Relaxed point defects in La3YO6 (R-3)

Each is one defect in a periodic cell, named by the atoms that it adds and removes. Nearby atoms may have rearranged, and its site needn't be the most stable one. Unless it was free, the lattice is the bulk crystal's, which may come from another functional.

One interstitial Al atom (AlLa18O36Y6, charge +3), loosely relaxed in r2SCAN:
61
Lattice="5.0726 -8.7861 0 -5.0726 -8.7861 0 0 0 -11.7856" pbc="T T T"
Y 0 0.001 -11.651
O -1.312 -13.197 -11.025
O 1.939 -12.11 -11.025
O -0.623 -9.839 -11.025
La 1.075 -8.155 -10.327
La -2.529 -5.635 -10.325
La 1.454 -3.777 -10.329
Y 0.002 -11.717 -9.917
O 3.546 -8.512 -9.853
O -4.074 -7.603 -9.836
O 0.531 -1.457 -9.848
La -1.051 -14.942 -9.39
La 3.322 -11.004 -9.397
La -2.267 -9.198 -9.394
O -0.949 -7.272 -9.351
O 1.699 -5.968 -9.344
O -0.752 -4.33 -9.345
O 0.811 -13.52 -8.759
O -1.969 -11.52 -8.761
O 1.158 -10.113 -8.761
Al -5.065 -8.782 -8.467
Y -0.001 -5.859 -7.856
O -0.472 -16.049 -7.361
O 3.995 -9.953 -7.367
O -3.514 -9.136 -7.36
La 1.004 -14.093 -6.472
La -2.561 -11.395 -6.475
La 1.561 -9.657 -6.475
O 0.672 -7.46 -6.394
O -1.725 -5.644 -6.398
O 1.05 -4.477 -6.391
Y 0.002 -0.002 -5.649
O -1.059 -13.157 -5.52
O 1.779 -11.91 -5.512
O -0.716 -10.082 -5.518
La -1.486 -7.833 -5.318
La 2.453 -6.163 -5.316
La -0.965 -3.592 -5.314
O 3.068 -8.476 -4.767
O -3.797 -7.208 -4.763
O 0.73 -1.898 -4.764
Y 0.001 -11.716 -4.051
O -1.222 -7.454 -3.062
O 1.993 -6.118 -3.062
O -0.768 -4.003 -3.059
O 0.643 -13.357 -2.591
O -1.745 -11.452 -2.596
O 1.104 -10.34 -2.592
La 2.579 -8.456 -2.415
La -3.54 -6.791 -2.412
La 0.963 -2.323 -2.409
Y 0.001 -5.86 -1.919
La -1.552 -13.662 -1.512
La 2.463 -12.094 -1.51
La -0.907 -9.401 -1.513
O -0.641 -15.932 -1.225
O 3.973 -10.165 -1.221
O -3.324 -9.048 -1.215
O 1.199 -4.194 -0.85
O 0.847 -7.731 -0.85
O -2.04 -5.659 -0.848

One interstitial Al atom (AlLa18O36Y6, charge +1), loosely relaxed in r2SCAN:
61
Lattice="5.0726 -8.7861 0 -5.0726 -8.7861 0 0 0 -11.7856" pbc="T T T"
O -1.206 -13.286 -10.944
O 2.036 -11.998 -10.938
O -0.793 -9.836 -10.908
O 0.747 -1.624 -10.697
O 3.315 -8.42 -10.467
La 0.875 -8.122 -10.338
O -4.034 -7.385 -10.312
La -2.544 -5.566 -10.281
La 1.631 -3.798 -10.332
Y 0.022 -11.695 -9.827
La 3.435 -10.619 -9.696
La -0.991 -15.198 -9.314
La -2.688 -9.218 -9.258
O -1.14 -7.213 -9.281
O 1.681 -6.046 -9.283
O -0.627 -4.03 -9.008
O 1.321 -10.051 -8.787
O 0.78 -13.592 -8.711
O -1.785 -11.428 -8.624
Y -0.048 -5.934 -7.826
Al 0.168 -2.869 -7.756
O -0.734 -15.796 -7.018
O 3.841 -10.75 -7.023
O -2.873 -8.959 -6.877
O 0.831 -4.199 -6.631
La 0.975 -14.098 -6.406
La 1.604 -9.786 -6.426
O 0.75 -7.467 -6.415
La -2.356 -11.325 -6.348
O -1.707 -5.65 -6.301
Y -4.952 -8.85 -5.874
O -1.057 -13.161 -5.365
O -0.514 -10.083 -5.356
La 2.571 -6.275 -5.403
O 1.729 -12.008 -5.325
La -1.451 -7.864 -5.326
La -1.064 -3.631 -5.127
O 3.117 -8.569 -4.845
O -3.844 -7.224 -4.791
O 0.764 -1.907 -4.723
Y 0.016 -11.736 -3.899
O 1.978 -6.165 -3.123
O -1.204 -7.446 -3.028
O -0.77 -4.021 -2.908
O 0.678 -13.333 -2.472
O -1.741 -11.483 -2.49
O 1.066 -10.352 -2.464
La 2.559 -8.49 -2.475
La -3.5 -6.767 -2.504
La 0.967 -2.334 -2.385
Y 0.018 -5.896 -1.885
O -0.652 -15.93 -1.56
La -1.541 -13.731 -1.492
La 2.491 -12.073 -1.454
O -3.333 -8.981 -1.542
O 3.956 -10.153 -1.396
La -0.974 -9.391 -1.44
O 0.787 -7.76 -0.85
O -1.991 -5.614 -0.777
O 1.275 -4.316 -0.812
Y 0.053 -17.467 -0.092

One interstitial Al atom (AlLa18O36Y6, charge +2, atomic moments summing to 0.4 μB), loosely relaxed in r2SCAN:
61
Lattice="5.0726 -8.7861 0 -5.0726 -8.7861 0 0 0 -11.7856" pbc="T T T"
Y -5.072 -8.784 -11.612
O -1.321 -13.187 -11.024
O 1.935 -12.124 -11.023
O -0.607 -9.837 -11.025
La 1.077 -8.157 -10.347
La -2.533 -5.638 -10.346
La 1.452 -3.776 -10.349
Y 0.002 -11.718 -9.922
O 3.542 -8.512 -9.816
O -4.074 -7.6 -9.798
O 0.532 -1.458 -9.809
La -1.047 -14.954 -9.395
La 3.331 -10.994 -9.405
La -2.28 -9.197 -9.404
O -0.948 -7.277 -9.376
O 1.7 -5.965 -9.371
O -0.757 -4.33 -9.371
O 0.799 -13.525 -8.774
O -1.967 -11.507 -8.775
O 1.168 -10.122 -8.773
Al -5.065 -8.782 -8.404
Y -0.002 -5.86 -7.883
O -0.496 -16.045 -7.328
O 4.002 -9.977 -7.333
O -3.497 -9.117 -7.326
La 1.002 -14.096 -6.476
La -2.562 -11.394 -6.479
La 1.564 -9.658 -6.477
O 0.652 -7.46 -6.43
O -1.715 -5.628 -6.435
O 1.059 -4.495 -6.43
O -1.061 -13.156 -5.516
O 1.781 -11.912 -5.51
O -0.714 -10.081 -5.516
Y 0.003 -0.004 -5.544
La -1.488 -7.827 -5.34
La 2.446 -6.169 -5.338
La -0.955 -3.594 -5.336
O 2.983 -8.474 -4.837
O -3.757 -7.128 -4.833
O 0.779 -1.975 -4.837
Y 0.002 -11.716 -4.044
O -1.243 -7.461 -3.076
O 2.008 -6.132 -3.075
O -0.765 -3.982 -3.073
O 0.615 -13.375 -2.589
O -1.747 -11.416 -2.595
O 1.134 -10.353 -2.592
La 2.664 -8.479 -2.442
La -3.601 -6.852 -2.441
La 0.939 -2.236 -2.442
Y 0.002 -5.859 -1.935
La -1.578 -13.65 -1.515
La 2.467 -12.118 -1.512
La -0.884 -9.382 -1.514
O -0.665 -15.897 -1.113
O 3.952 -10.203 -1.1
O -3.28 -9.05 -1.094
O 0.856 -7.719 -0.854
O -2.036 -5.667 -0.853
O 1.185 -4.195 -0.854
